Relaxed crystal structures

CuHgAlSe3 (C2221), relaxed in r2SCAN+rVV10:
{"group": "C222_1", "cell": {"a": 17.44, "b": 5.727, "c": 5.688}, "sites": [["Hg", "4a", 0.743, 0, 0], ["Cu", "4a", 0.0747, 0, 0], ["Al", "4a", 0.422, 0, 0], ["Se", "8c", 0.8486, 0.2399, 0.2419], ["Se", "4b", 0, 0.7456, 0.25]]}

CuHgAlTe3 (C2221), relaxed in r2SCAN+rVV10:
{"group": "C222_1", "cell": {"a": 18.66, "b": 6.16, "c": 6.137}, "sites": [["Hg", "4a", 0.746, 0, 0], ["Cu", "4a", 0.0768, 0, 0], ["Al", "4a", 0.4207, 0, 0], ["Te", "8c", 0.8453, 0.2392, 0.2505], ["Te", "4b", 0, 0.7566, 0.25]]}

Cu2Hg3BeAl2Te8 (P-4), relaxed in r2SCAN+rVV10:
{"group": "P-4", "cell": {"a": 6.145, "c": 12.299}, "sites": [["Hg", "1a", 0, 0, 0], ["Be", "1c", 0.5, 0.5, 0], ["Hg", "1b", 0, 0, 0.5], ["Hg", "1d", 0.5, 0.5, 0.5], ["Cu", "2g", 0, 0.5, 0.2367], ["Al", "2g", 0, 0.5, 0.7597], ["Te", "4h", 0.2704, 0.2764, 0.1214], ["Te", "4h", 0.2416, 0.7473, 0.3551]]}

CuHg2Be2GaTe6 (C2), relaxed in r2SCAN+rVV10:
{"group": "C2", "cell": {"a": 6.117, "b": 17.802, "c": 6.05, "beta": 89.95}, "sites": [["Cu", "2a", 0, 0, 0], ["Ga", "2b", 0, 0.5068, 0.5], ["Hg", "2b", 0, 0.1678, 0.5], ["Be", "2a", 0, 0.6714, 0], ["Hg", "2a", 0, 0.341, 0], ["Be", "2b", 0, 0.8352, 0.5], ["Te", "4c", 0.2664, 0.0851, 0.2112], ["Te", "4c", 0.2216, 0.922, 0.7223], ["Te", "4c", 0.2945, 0.2538, 0.7525]]}

Hg2Be2AuAlTe6 (C2), relaxed in r2SCAN+rVV10:
{"group": "C2", "cell": {"a": 6.194, "b": 17.929, "c": 6.124, "beta": 89.99}, "sites": [["Au", "2a", 0, 0, 0], ["Al", "2b", 0, 0.5105, 0.5], ["Hg", "2b", 0, 0.1742, 0.5], ["Be", "2a", 0, 0.6754, 0], ["Hg", "2a", 0, 0.3433, 0], ["Be", "2b", 0, 0.8356, 0.5], ["Te", "4c", 0.2757, 0.0917, 0.2217], ["Te", "4c", 0.2328, 0.9211, 0.7085], ["Te", "4c", 0.2945, 0.2571, 0.7562]]}

CuHg2Be2InTe6 (C2), relaxed in r2SCAN+rVV10:
{"group": "C2", "cell": {"a": 6.188, "b": 18.027, "c": 6.113, "beta": 89.96}, "sites": [["Cu", "2a", 0, 0, 0], ["In", "2b", 0, 0.5079, 0.5], ["Hg", "2b", 0, 0.1682, 0.5], ["Be", "2a", 0, 0.6746, 0], ["Hg", "2a", 0, 0.3382, 0], ["Be", "2b", 0, 0.8339, 0.5], ["Te", "4c", 0.2566, 0.0897, 0.1978], ["Te", "4c", 0.2113, 0.918, 0.7325], ["Te", "4c", 0.2938, 0.2537, 0.7484]]}

CuHg2Be2GaTe6 (P2221), relaxed in r2SCAN+rVV10:
{"group": "P222_1", "cell": {"a": 17.8, "b": 6.049, "c": 6.118}, "sites": [["Hg", "2a", 0.7511, 0, 0], ["Hg", "2b", 0.9196, 0.5, 0], ["Be", "2a", 0.0858, 0, 0], ["Be", "2b", 0.2523, 0.5, 0], ["Ga", "2a", 0.414, 0, 0], ["Cu", "2b", 0.5785, 0.5, 0], ["Te", "4e", 0.8329, 0.2566, 0.2988], ["Te", "2c", 0, 0.8074, 0.25], ["Te", "4e", 0.3357, 0.7153, 0.2384], ["Te", "2d", 0.5, 0.251, 0.25]]}

CuHg2Be2GaTe6 (P21), relaxed in r2SCAN+rVV10:
{"group": "P2_1", "cell": {"a": 8.536, "b": 7.044, "c": 11.228, "beta": 101.94}, "sites": [["Ga", "2a", 0.272, 0, 0.1129], ["Cu", "2a", 0.7848, 0.0063, 0.1105], ["Hg", "2a", 0.1162, 0.0075, 0.4454], ["Be", "2a", 0.6075, -0.0022, 0.4461], ["Hg", "2a", 0.4462, 0.0118, 0.7741], ["Be", "2a", 0.9389, -0.0023, 0.7838], ["Te", "2a", 0.2552, 0.3748, 0.1052], ["Te", "2a", 0.7969, 0.3691, 0.1142], ["Te", "2a", 0.1276, 0.4029, 0.4332], ["Te", "2a", 0.5866, 0.3435, 0.4571], ["Te", "2a", 0.4317, 0.4076, 0.7724], ["Te", "2a", 0.9516, 0.3475, 0.7888]]}
